Relaxed point defects in BeGeN2 (Pna21)

Each is one defect in a periodic cell, named by the atoms that it adds and removes. Nearby atoms may have rearranged, and its site needn't be the most stable one. Unless it was free, the lattice is the bulk crystal's, which may come from another functional.

One interstitial Zn atom (Be32Ge32N64Zn, charge -1, atomic moments summing to 0.8 μB), loosely relaxed in r2SCAN:
129
Lattice="0 5.9063 -9.6753 0 -5.9063 -9.6753 -10.2882 5.9063 0" pbc="T T T"
N -2.185 2.28 -17.58
N -9.889 6.558 -17.565
N -4.656 3.715 -17.486
N -7.263 5.05 -17.528
Be -8.138 3.696 -16.956
Be -0.382 -0.716 -16.924
Ge -3.012 0.746 -16.939
Ge -5.616 2.24 -16.93
N -0.38 -0.682 -15.163
N -8.088 3.632 -15.181
N -2.944 3.635 -15.163
N -5.508 5.219 -15.153
N -3.044 0.792 -15.059
N -5.614 2.156 -15.056
N -0.479 2.159 -15.054
N -8.261 6.702 -14.991
Ge -2.11 -0.738 -14.514
Be -4.727 0.738 -14.507
Be -7.299 2.218 -14.517
Be -2.157 2.212 -14.516
Ge -9.825 3.694 -14.524
Ge -4.675 3.675 -14.495
Ge -7.273 5.19 -14.527
Be -9.901 6.639 -14.494
N -4.771 0.685 -12.753
N -7.34 2.275 -12.766
N -2.198 2.27 -12.761
N -9.826 3.754 -12.656
N -7.242 5.129 -12.655
N -4.724 6.542 -12.658
N -9.939 6.587 -12.734
N -7.367 8.187 -12.706
N -2.108 -0.792 -12.638
N -4.668 3.739 -12.624
N -2.084 5.11 -12.633
N -9.822 9.654 -12.639
Ge -0.446 -3.68 -12.084
Be -2.978 -2.207 -12.075
Be -5.544 -0.741 -12.092
Be -0.422 -0.737 -12.085
Ge -8.177 0.719 -12.143
Ge -3.036 0.737 -12.091
Ge -5.611 2.217 -12.078
Ge -0.471 2.223 -12.086
Be -8.139 3.72 -12.138
Be -2.958 3.692 -12.102
Be -5.553 5.165 -12.081
Ge -8.199 6.644 -12.099
N -2.886 3.642 -10.372
N -8.123 3.71 -10.435
N -5.523 5.256 -10.358
N -8.094 9.54 -10.353
N -2.933 -2.266 -10.318
N -5.515 -0.669 -10.343
N -0.379 -0.676 -10.333
N -8.192 0.765 -10.293
N -0.355 5.233 -10.336
N -0.449 -3.743 -10.209
N -3.033 0.804 -10.22
N -5.608 2.189 -10.201
N -0.465 2.168 -10.215
N -8.199 6.726 -10.226
N -3.013 6.703 -10.185
N -5.609 8.077 -10.238
Be -7.446 2.24 -9.78
Be -2.142 -3.682 -9.655
Ge -4.679 -2.212 -9.69
Ge -7.256 -0.736 -9.698
Ge -2.103 -0.726 -9.658
Be -9.851 0.739 -9.651
Be -2.153 2.219 -9.678
Ge -9.815 3.695 -9.657
Ge -4.609 3.741 -9.725
Ge -7.263 5.204 -9.732
Ge -2.076 5.175 -9.653
Be -9.886 6.65 -9.677
Be -4.729 6.668 -9.684
Be -7.301 8.134 -9.697
Ge -9.814 9.603 -9.674
Be -4.729 0.752 -9.644
N -7.89 2.417 -8.213
N -4.665 0.519 -7.935
N -2.2 2.286 -7.917
N -4.51 4.02 -7.914
N -9.928 6.6 -7.913
N -4.747 6.668 -7.925
N -7.345 8.179 -7.925
N -2.095 -0.783 -7.785
Zn -6.247 3.284 -7.816
N -9.976 3.824 -7.79
N -7.271 5.133 -7.836
N -2.05 5.134 -7.785
N -9.82 9.653 -7.801
Ge -0.447 -3.716 -7.264
Be -2.968 -2.211 -7.254
Be -5.538 -0.842 -7.31
Ge -8.063 0.806 -7.253
Ge -0.471 2.234 -7.262
Be -8.382 3.718 -7.281
Be -2.979 3.719 -7.273
Be -5.415 5.305 -7.258
Ge -8.194 6.661 -7.267
Be -0.466 -0.71 -7.247
Ge -3.011 0.743 -7.245
Ge -5.817 1.441 -6.759
N -0.371 -0.674 -5.487
N -8.104 3.616 -5.52
N -2.933 3.627 -5.499
N -5.502 5.214 -5.51
N -3.023 0.793 -5.356
N -0.465 2.161 -5.387
N -8.18 6.695 -5.393
N -5.554 2.088 -5.016
Ge -7.248 5.154 -4.872
Ge -2.099 -0.737 -4.827
Be -7.336 2.2 -4.75
Be -2.15 2.214 -4.824
Ge -9.837 3.682 -4.835
Ge -4.654 3.677 -4.824
Be -9.882 6.648 -4.842
Be -4.649 0.698 -4.666
N -2.188 2.272 -3.058
N -9.919 6.591 -3.095
N -7.24 5.098 -3
N -4.653 3.77 -2.937
Ge -5.595 2.216 -2.454
Be -0.402 -0.738 -2.417
Ge -2.994 0.729 -2.372
Be -8.134 3.688 -2.414

One interstitial Zn atom (Be32Ge32N64Zn, charge +1, atomic moments summing to 0.8 μB), loosely relaxed in r2SCAN:
129
Lattice="0 5.9063 -9.6753 0 -5.9063 -9.6753 -10.2882 5.9063 0" pbc="T T T"
N -2.207 2.289 -17.577
N -9.922 6.601 -17.57
N -4.673 3.774 -17.447
N -7.219 5.188 -17.256
Be -0.413 -0.73 -16.917
Ge -3.039 0.751 -16.917
Ge -5.614 2.242 -16.917
Be -8.117 3.718 -16.893
N -0.361 -0.67 -15.157
N -2.935 3.648 -15.156
N -0.471 2.163 -15.053
N -8.087 3.638 -15.137
N -5.487 5.241 -15.09
N -3.035 0.802 -15.044
N -5.608 2.18 -15.041
N -8.204 6.732 -14.954
Ge -2.093 -0.726 -14.509
Be -4.728 0.755 -14.512
Be -7.3 2.224 -14.497
Be -2.155 2.228 -14.507
Ge -9.821 3.697 -14.489
Ge -4.659 3.692 -14.478
Ge -7.247 5.181 -14.488
Be -9.89 6.657 -14.462
N -4.757 0.696 -12.752
N -2.197 2.292 -12.753
N -7.327 8.164 -12.756
N -7.337 2.279 -12.736
N -9.921 6.592 -12.719
N -4.763 6.6 -12.716
N -9.85 9.66 -12.671
N -2.094 -0.794 -12.635
N -9.819 3.752 -12.617
N -4.666 3.756 -12.606
N -7.243 5.113 -12.615
N -2.105 5.122 -12.616
Ge -0.46 -3.686 -12.079
Be -2.975 -2.207 -12.069
Be -5.533 -0.723 -12.103
Be -0.408 -0.736 -12.076
Ge -8.185 0.738 -12.102
Ge -3.006 0.744 -12.128
Ge -5.6 2.229 -12.112
Ge -0.468 2.226 -12.084
Be -8.133 3.707 -12.095
Be -2.977 3.702 -12.073
Be -5.555 5.179 -12.073
Ge -8.179 6.641 -12.078
N -8.265 9.272 -10.508
N -5.445 -0.644 -10.365
N -2.94 -2.272 -10.31
N -0.37 -0.683 -10.319
N -2.94 3.643 -10.31
N -8.114 3.665 -10.336
N -5.517 5.232 -10.31
N -0.371 5.222 -10.322
N -0.466 -3.752 -10.201
N -8.186 0.778 -10.232
N -2.961 0.805 -10.249
N -0.517 2.132 -10.208
N -5.589 2.169 -10.218
N -8.189 6.661 -10.201
N -3.044 6.711 -10.197
N -5.624 8.088 -10.201
Ge -7.384 -1.089 -9.825
Be -4.517 0.768 -9.825
Be -7.415 2.319 -9.756
Be -2.159 -3.687 -9.658
Ge -4.677 -2.2 -9.651
Ge -2.092 -0.742 -9.663
Be -9.863 0.733 -9.658
Be -2.147 2.223 -9.665
Ge -9.844 3.693 -9.659
Ge -4.665 3.715 -9.654
Ge -7.248 5.173 -9.653
Ge -2.105 5.19 -9.661
Be -9.882 6.639 -9.662
Be -4.734 6.663 -9.656
Be -7.332 8.056 -9.673
Ge -9.894 9.555 -9.667
Zn -6.389 0.65 -8.904
N -7.313 2.259 -7.878
N -2.184 2.293 -7.898
N -9.911 6.598 -7.902
N -4.775 6.612 -7.898
N -7.35 8.198 -7.909
N -2.099 -0.781 -7.789
N -4.729 0.741 -7.838
N -9.812 3.753 -7.787
N -4.657 3.794 -7.779
N -7.242 5.119 -7.78
N -2.098 5.131 -7.785
N -9.809 9.666 -7.795
Ge -0.477 -3.674 -7.247
Be -2.98 -2.2 -7.235
Be -0.405 -0.724 -7.244
Ge -2.984 0.757 -7.219
Ge -0.448 2.232 -7.234
Be -8.132 3.719 -7.236
Be -2.962 3.716 -7.234
Be -5.551 5.204 -7.234
Ge -8.177 6.655 -7.24
Be -5.518 -0.758 -7.115
Ge -8.251 0.745 -7.118
Ge -5.56 2.317 -7.138
N -0.375 -0.663 -5.495
N -8.085 3.639 -5.487
N -2.936 3.643 -5.479
N -5.513 5.237 -5.475
N -3.027 0.809 -5.354
N -0.462 2.171 -5.364
N -8.179 6.709 -5.365
N -5.598 2.189 -5.31
Ge -9.836 3.697 -4.855
Ge -2.1 -0.724 -4.812
Be -4.711 0.751 -4.785
Be -7.304 2.228 -4.794
Be -2.149 2.227 -4.811
Ge -4.655 3.723 -4.791
Ge -7.253 5.179 -4.828
Be -9.876 6.654 -4.826
N -2.194 2.283 -3.055
N -9.919 6.589 -3.069
N -4.663 3.761 -2.932
N -7.251 5.102 -2.946
Be -8.188 3.633 -2.509
Be -0.414 -0.736 -2.415
Ge -3.029 0.747 -2.397
Ge -5.605 2.231 -2.401

One interstitial Fe atom (Be32FeGe32N64, charge +2), loosely relaxed in r2SCAN:
129
Lattice="0 5.9063 -9.6753 0 -5.9063 -9.6753 -10.2882 5.9063 0" pbc="T T T"
N -2.207 2.276 -17.586
N -9.93 6.588 -17.589
N -4.676 3.75 -17.456
N -7.233 5.149 -17.533
Be -0.424 -0.744 -16.925
Ge -3.038 0.738 -16.925
Ge -5.611 2.216 -16.917
Be -8.138 3.663 -16.924
N -0.368 -0.682 -15.175
N -8.084 3.636 -15.179
N -2.943 3.636 -15.166
N -5.516 5.229 -15.16
N -3.04 0.792 -15.051
N -0.469 2.153 -15.059
N -5.611 2.162 -15.043
N -8.181 6.696 -15.038
Ge -2.099 -0.737 -14.517
Be -4.731 0.738 -14.512
Be -7.302 2.213 -14.514
Be -2.161 2.217 -14.515
Ge -9.822 3.688 -14.512
Ge -4.671 3.689 -14.504
Ge -7.249 5.163 -14.499
Be -9.886 6.64 -14.501
N -2.201 2.279 -12.76
N -9.918 6.579 -12.75
N -7.345 8.164 -12.756
N -4.77 0.673 -12.737
N -7.341 2.274 -12.74
N -4.771 6.586 -12.737
N -9.83 9.648 -12.651
N -2.098 -0.804 -12.643
N -9.819 3.742 -12.641
N -4.674 3.749 -12.626
N -7.247 5.106 -12.632
N -2.105 5.114 -12.632
Ge -0.464 -3.69 -12.091
Be -2.981 -2.217 -12.084
Be -5.561 -0.733 -12.101
Be -0.41 -0.747 -12.1
Ge -8.176 0.733 -12.111
Ge -3.013 0.731 -12.134
Ge -5.6 2.22 -12.12
Ge -0.468 2.212 -12.107
Be -8.141 3.703 -12.109
Be -2.98 3.694 -12.089
Be -5.557 5.168 -12.086
Ge -8.186 6.632 -12.095
N -8.123 3.679 -10.351
N -8.187 9.385 -10.391
N -2.949 -2.271 -10.325
N -5.555 -0.679 -10.291
N -0.372 -0.685 -10.338
N -2.972 0.786 -10.253
N -2.939 3.634 -10.325
N -5.523 5.227 -10.323
N -0.369 5.217 -10.328
N -0.463 -3.753 -10.214
N -8.148 0.753 -10.201
N -0.496 2.128 -10.23
N -5.584 2.177 -10.219
N -8.194 6.681 -10.22
N -3.046 6.704 -10.21
N -5.629 8.076 -10.211
Ge -7.38 -0.969 -9.782
Be -4.505 0.775 -9.761
Be -2.164 -3.699 -9.666
Ge -2.088 -0.753 -9.674
Be -9.895 0.733 -9.654
Be -2.145 2.215 -9.679
Be -7.403 2.379 -9.737
Ge -9.851 3.694 -9.671
Ge -4.657 3.724 -9.655
Ge -7.253 5.188 -9.664
Ge -2.111 5.184 -9.67
Be -9.882 6.633 -9.672
Be -4.732 6.653 -9.663
Be -7.317 8.052 -9.667
Ge -9.902 9.552 -9.668
Ge -4.671 -2.236 -9.648
Fe -6.37 0.79 -9.05
N -4.761 0.718 -7.882
N -7.296 2.226 -7.915
N -2.196 2.277 -7.914
N -9.916 6.585 -7.911
N -4.774 6.594 -7.905
N -7.345 8.176 -7.915
N -2.107 -0.795 -7.802
N -9.813 3.739 -7.798
N -4.662 3.776 -7.783
N -7.246 5.109 -7.792
N -2.102 5.116 -7.795
N -9.818 9.65 -7.802
Ge -0.481 -3.682 -7.251
Be -2.982 -2.217 -7.243
Be -5.52 -0.769 -7.209
Be -0.408 -0.735 -7.247
Ge -8.237 0.72 -7.208
Ge -2.999 0.738 -7.243
Ge -0.461 2.212 -7.242
Ge -5.563 2.292 -7.155
Be -8.144 3.723 -7.247
Be -2.968 3.703 -7.241
Be -5.553 5.188 -7.239
Ge -8.186 6.64 -7.246
N -0.372 -0.678 -5.496
N -8.09 3.625 -5.502
N -2.945 3.632 -5.486
N -5.516 5.226 -5.481
N -3.043 0.792 -5.379
N -0.466 2.157 -5.372
N -8.181 6.695 -5.371
N -5.605 2.176 -5.323
Ge -2.104 -0.738 -4.829
Be -4.727 0.737 -4.813
Be -7.308 2.214 -4.819
Be -2.16 2.217 -4.826
Ge -9.835 3.685 -4.847
Ge -4.664 3.712 -4.793
Ge -7.251 5.162 -4.835
Be -9.874 6.641 -4.831
N -2.2 2.27 -3.069
N -9.911 6.581 -3.06
N -4.678 3.756 -2.925
N -7.256 5.095 -2.949
Be -8.165 3.646 -2.474
Be -0.415 -0.744 -2.42
Ge -3.036 0.734 -2.408
Ge -5.612 2.216 -2.414

One interstitial Fe atom (Be32FeGe32N64, charge +4, atomic moments summing to 3.8 μB), loosely relaxed in r2SCAN:
129
Lattice="0 5.9063 -9.6753 0 -5.9063 -9.6753 -10.2882 5.9063 0" pbc="T T T"
N -2.207 2.249 -17.606
N -9.893 6.574 -17.6
N -4.636 3.75 -17.512
N -7.216 5.079 -17.492
Be -0.404 -0.746 -16.951
Ge -5.533 2.23 -16.964
Ge -3.022 0.705 -16.945
Be -8.092 3.695 -16.947
N -0.363 -0.727 -15.191
N -8.077 3.609 -15.195
N -2.931 3.611 -15.199
N -5.502 5.204 -15.193
N -3.029 0.769 -15.074
N -5.611 2.135 -15.093
N -0.465 2.14 -15.07
N -8.168 6.667 -15.06
Be -7.294 2.218 -14.552
Ge -2.101 -0.758 -14.529
Be -4.713 0.728 -14.537
Be -2.167 2.188 -14.52
Ge -9.799 3.66 -14.527
Ge -4.675 3.661 -14.538
Ge -7.227 5.138 -14.519
Be -9.864 6.609 -14.521
N -4.766 0.662 -12.787
N -7.34 2.248 -12.79
N -2.191 2.258 -12.772
N -9.909 6.576 -12.771
N -4.755 6.573 -12.787
N -7.328 8.172 -12.779
N -2.091 -0.81 -12.658
N -9.816 3.724 -12.654
N -4.663 3.728 -12.671
N -2.093 5.1 -12.657
N -7.24 5.096 -12.644
N -9.824 9.637 -12.625
Ge -0.495 -3.659 -12.052
Be -2.978 -2.223 -12.126
Be -5.527 -0.751 -12.121
Be -0.407 -0.741 -12.135
Ge -8.151 0.734 -12.071
Ge -3.032 0.719 -12.128
Ge -5.591 2.202 -12.135
Ge -0.472 2.187 -12.092
Be -8.12 3.667 -12.133
Be -2.974 3.671 -12.114
Be -5.519 5.153 -12.14
Ge -8.175 6.638 -12.134
N -2.929 -2.294 -10.368
N -5.502 -0.692 -10.366
N -2.924 3.619 -10.361
N -5.464 5.214 -10.386
N -8.066 9.542 -10.372
N -0.363 -0.673 -10.345
N -3.031 0.786 -10.254
N -5.6 2.146 -10.256
N -8.076 3.607 -10.338
N -0.368 5.213 -10.327
N -5.588 8.052 -10.259
N -0.47 -3.752 -10.197
N -8.163 0.778 -10.213
N -0.445 2.143 -10.212
N -8.17 6.7 -10.241
N -3.018 6.689 -10.24
Be -7.261 2.179 -9.752
Ge -9.832 3.686 -9.753
Ge -7.199 5.168 -9.821
Be -7.254 8.144 -9.751
Be -2.167 -3.706 -9.683
Ge -4.662 -2.229 -9.716
Ge -7.221 -0.75 -9.688
Ge -2.12 -0.747 -9.731
Be -9.863 0.722 -9.684
Be -4.714 0.723 -9.716
Be -2.162 2.203 -9.72
Ge -4.655 3.665 -9.716
Ge -2.104 5.155 -9.689
Be -9.862 6.633 -9.732
Be -4.699 6.64 -9.711
Ge -9.795 9.596 -9.72
N -2.216 2.264 -7.952
N -7.263 8.252 -7.989
N -4.739 0.646 -7.95
N -7.259 2.139 -7.949
N -7.137 5.182 -7.924
N -4.743 6.58 -7.949
N -2.103 -0.81 -7.846
N -9.931 3.731 -7.841
N -4.659 3.731 -7.832
N -2.085 5.092 -7.814
N -9.874 6.587 -7.834
N -9.778 9.668 -7.833
Be -0.517 -0.826 -7.366
Ge -0.504 2.323 -7.36
Ge -8.004 6.715 -7.432
Ge -0.502 -3.76 -7.263
Be -2.977 -2.234 -7.287
Be -5.528 -0.762 -7.277
Ge -3.021 0.709 -7.289
Ge -5.522 2.175 -7.272
Fe -8.116 3.673 -7.297
Be -2.982 3.693 -7.279
Be -5.46 5.161 -7.291
Ge -8.169 0.646 -7.25
Be -9.816 6.5 -6.194
N -0.362 -0.659 -5.47
N -2.931 3.609 -5.523
N -5.514 5.209 -5.539
N -8.232 6.655 -5.511
N -3.033 0.78 -5.417
N -5.6 2.141 -5.405
N -0.407 2.054 -5.44
N -8.094 3.615 -5.421
Be -4.723 0.714 -4.857
Be -2.187 2.187 -4.859
Ge -4.667 3.672 -4.858
Ge -2.166 -0.754 -4.841
Be -7.254 2.131 -4.835
Ge -9.859 3.645 -4.795
Ge -7.219 5.206 -4.844
Be -10.076 6.646 -4.455
N -2.189 2.254 -3.108
N -4.668 3.74 -2.993
N -7.259 5.111 -2.994
N -9.927 6.584 -2.92
Ge -5.582 2.204 -2.453
Be -0.431 -0.768 -2.371
Ge -3.03 0.721 -2.432
Be -8.112 3.68 -2.44

One interstitial Fe atom (Be32FeGe32N64, atomic moments summing to 1.9 μB), loosely relaxed in r2SCAN:
129
Lattice="0 5.9063 -9.6753 0 -5.9063 -9.6753 -10.2882 5.9063 0" pbc="T T T"
N -2.187 2.257 -17.589
N -9.915 6.574 -17.589
N -4.649 3.649 -17.468
N -7.246 5.001 -17.508
Be -0.406 -0.74 -16.935
Ge -3.033 0.731 -16.932
Ge -5.62 2.18 -16.923
Be -8.132 3.664 -16.931
N -0.363 -0.677 -15.178
N -8.087 3.63 -15.17
N -2.941 3.632 -15.169
N -5.501 5.22 -15.178
N -3.039 0.793 -15.056
N -0.464 2.16 -15.063
N -5.618 2.153 -15.046
N -8.181 6.711 -15.049
Ge -2.094 -0.733 -14.523
Be -4.735 0.746 -14.504
Be -7.304 2.216 -14.505
Be -2.155 2.219 -14.521
Ge -9.823 3.688 -14.52
Ge -4.675 3.68 -14.508
Ge -7.241 5.174 -14.533
Be -9.876 6.648 -14.514
N -2.196 2.28 -12.767
N -9.918 6.586 -12.757
N -4.773 6.584 -12.751
N -2.095 -0.804 -12.652
N -4.768 0.676 -12.744
N -7.343 2.272 -12.744
N -7.245 5.115 -12.657
N -7.35 8.176 -12.748
N -9.824 3.746 -12.649
N -4.677 3.74 -12.631
N -2.11 5.111 -12.632
N -9.831 9.653 -12.642
Ge -0.465 -3.686 -12.093
Be -2.976 -2.216 -12.078
Be -5.557 -0.752 -12.094
Be -0.412 -0.741 -12.099
Ge -8.186 0.733 -12.102
Ge -3.015 0.73 -12.131
Ge -5.607 2.212 -12.083
Ge -0.468 2.216 -12.099
Be -8.139 3.71 -12.119
Be -2.988 3.69 -12.088
Be -5.559 5.161 -12.092
Ge -8.184 6.634 -12.099
N -5.531 -0.734 -10.364
N -8.126 3.685 -10.385
N -8.132 9.473 -10.372
N -2.938 -2.279 -10.324
N -0.375 -0.679 -10.345
N -2.982 0.783 -10.272
N -2.95 3.628 -10.325
N -5.524 5.215 -10.328
N -0.379 5.219 -10.332
N -0.464 -3.749 -10.217
N -8.195 0.771 -10.224
N -0.481 2.149 -10.225
N -5.61 2.154 -10.197
N -8.193 6.693 -10.225
N -3.044 6.695 -10.214
N -5.62 8.046 -10.219
Be -2.156 -3.699 -9.669
Ge -4.673 -2.25 -9.661
Ge -7.298 -0.841 -9.733
Ge -2.095 -0.746 -9.66
Be -4.562 0.62 -9.745
Be -9.881 0.729 -9.667
Be -2.158 2.208 -9.68
Be -7.417 2.328 -9.739
Ge -9.841 3.701 -9.672
Ge -4.681 3.684 -9.651
Ge -7.258 5.18 -9.668
Ge -2.112 5.167 -9.67
Be -9.884 6.64 -9.677
Be -4.737 6.633 -9.672
Be -7.314 8.089 -9.677
Ge -9.85 9.578 -9.675
Fe -6.308 0.94 -8.466
N -4.562 0.35 -8.056
N -7.526 2.456 -7.982
N -2.203 2.274 -7.917
N -9.925 6.591 -7.915
N -4.769 6.571 -7.912
N -7.35 8.164 -7.918
N -2.053 -0.815 -7.789
N -9.858 3.776 -7.801
N -4.653 3.812 -7.773
N -7.258 5.143 -7.792
N -2.097 5.109 -7.795
N -9.822 9.645 -7.803
Ge -0.454 -3.689 -7.264
Be -2.964 -2.232 -7.257
Be -0.421 -0.737 -7.254
Ge -3.005 0.713 -7.255
Ge -0.474 2.22 -7.257
Be -5.462 -0.842 -7.246
Ge -8.183 0.757 -7.239
Be -2.977 3.695 -7.244
Be -8.196 3.761 -7.245
Be -5.553 5.202 -7.245
Ge -8.199 6.653 -7.25
Ge -5.691 2.417 -7.121
N -0.379 -0.672 -5.489
N -2.939 3.636 -5.487
N -8.103 3.65 -5.487
N -5.52 5.238 -5.481
N -3.039 0.8 -5.376
N -0.472 2.161 -5.382
N -8.192 6.707 -5.374
N -5.615 2.214 -5.298
Ge -2.113 -0.733 -4.832
Be -4.725 0.74 -4.841
Be -7.323 2.231 -4.809
Be -2.16 2.214 -4.83
Ge -9.838 3.696 -4.838
Ge -4.656 3.728 -4.792
Ge -7.259 5.18 -4.833
Be -9.885 6.648 -4.833
N -2.201 2.272 -3.07
N -9.922 6.585 -3.076
N -7.255 5.106 -2.961
N -4.665 3.75 -2.933
Be -0.419 -0.74 -2.416
Ge -3.039 0.734 -2.414
Ge -5.612 2.214 -2.417
Be -8.15 3.674 -2.44

One interstitial Fe atom (Be32FeGe32N64, charge -2, atomic moments summing to 1.9 μB), loosely relaxed in r2SCAN:
129
Lattice="0 5.9063 -9.6753 0 -5.9063 -9.6753 -10.2882 5.9063 0" pbc="T T T"
N -2.17 2.278 -17.574
N -9.869 6.555 -17.56
N -4.649 3.709 -17.479
N -7.26 5.016 -17.534
Be -8.135 3.695 -16.961
Be -0.368 -0.707 -16.926
Ge -3.005 0.746 -16.939
Ge -5.622 2.239 -16.931
N -0.374 -0.678 -15.159
N -8.088 3.636 -15.182
N -2.944 3.632 -15.161
N -5.508 5.213 -15.167
N -3.035 0.793 -15.057
N -5.616 2.156 -15.058
N -0.478 2.158 -15.05
N -8.252 6.698 -14.985
Ge -2.102 -0.736 -14.505
Be -4.723 0.741 -14.497
Be -7.307 2.22 -14.516
Be -2.155 2.213 -14.511
Ge -9.823 3.693 -14.528
Ge -4.681 3.68 -14.503
Ge -7.261 5.193 -14.534
Be -9.882 6.639 -14.494
N -4.76 0.676 -12.762
N -7.344 2.269 -12.775
N -2.201 2.273 -12.749
N -9.831 3.752 -12.661
N -7.236 5.122 -12.662
N -9.935 6.584 -12.727
N -4.737 6.564 -12.701
N -7.353 8.181 -12.723
N -2.101 -0.794 -12.63
N -4.67 3.734 -12.634
N -2.099 5.104 -12.62
N -9.829 9.651 -12.629
Ge -0.446 -3.681 -12.075
Be -2.981 -2.213 -12.081
Be -5.543 -0.751 -12.105
Be -0.415 -0.741 -12.074
Ge -8.176 0.72 -12.13
Ge -3.034 0.734 -12.089
Ge -5.612 2.207 -12.09
Ge -0.473 2.216 -12.078
Be -8.141 3.721 -12.144
Be -2.99 3.685 -12.071
Be -5.544 5.163 -12.086
Ge -8.188 6.635 -12.097
N -8.13 3.7 -10.464
N -5.516 -0.698 -10.357
N -5.489 5.262 -10.376
N -8.1 9.526 -10.359
N -2.932 -2.273 -10.317
N -0.371 -0.691 -10.322
N -8.195 0.759 -10.277
N -2.955 3.627 -10.327
N -0.377 5.224 -10.327
N -0.448 -3.745 -10.2
N -3.028 0.79 -10.223
N -5.612 2.123 -10.238
N -0.474 2.161 -10.209
N -8.184 6.697 -10.225
N -3.016 6.702 -10.191
N -5.607 8.069 -10.232
Be -7.424 2.248 -9.765
Be -2.136 -3.691 -9.651
Ge -4.675 -2.22 -9.679
Ge -7.255 -0.751 -9.697
Ge -2.096 -0.734 -9.656
Be -4.724 0.721 -9.668
Be -2.175 2.22 -9.668
Ge -7.22 5.154 -9.713
Be -9.876 6.638 -9.676
Be -4.726 6.655 -9.682
Be -7.306 8.114 -9.693
Ge -9.822 9.597 -9.677
Be -9.85 0.733 -9.636
Ge -9.788 3.684 -9.64
Ge -4.704 3.698 -9.623
Ge -2.107 5.153 -9.647
N -7.849 2.458 -8.188
N -4.652 0.495 -7.958
Fe -6.275 3.481 -7.97
N -2.212 2.287 -7.908
N -9.941 6.606 -7.912
N -4.743 6.668 -7.915
N -7.351 8.185 -7.926
N -2.088 -0.79 -7.783
N -9.959 3.832 -7.772
N -4.503 4.015 -7.767
N -2.038 5.139 -7.78
N -7.28 5.204 -7.819
N -9.822 9.649 -7.803
Ge -0.421 -3.721 -7.263
Be -2.961 -2.217 -7.251
Be -5.541 -0.822 -7.293
Ge -0.482 2.235 -7.261
Ge -8.211 6.681 -7.262
Be -0.465 -0.714 -7.239
Ge -3.013 0.736 -7.248
Ge -8.017 0.812 -7.249
Be -8.345 3.725 -7.245
Be -2.97 3.733 -7.243
Be -5.394 5.324 -7.181
Ge -5.831 1.61 -6.994
N -0.38 -0.672 -5.472
N -8.112 3.622 -5.501
N -2.918 3.627 -5.474
N -5.501 5.242 -5.469
N -3.026 0.794 -5.362
N -0.468 2.161 -5.385
N -8.192 6.705 -5.384
N -5.565 2.1 -5.167
Ge -4.665 3.668 -4.86
Ge -7.254 5.162 -4.874
Ge -2.109 -0.739 -4.819
Be -7.312 2.186 -4.785
Be -2.15 2.213 -4.817
Ge -9.84 3.684 -4.826
Be -9.885 6.65 -4.832
Be -4.692 0.718 -4.74
N -2.185 2.267 -3.053
N -9.923 6.588 -3.081
N -4.656 3.755 -2.96
N -7.245 5.097 -2.999
Be -0.412 -0.74 -2.402
Ge -3.013 0.73 -2.381
Ge -5.596 2.218 -2.439
Be -8.133 3.684 -2.419
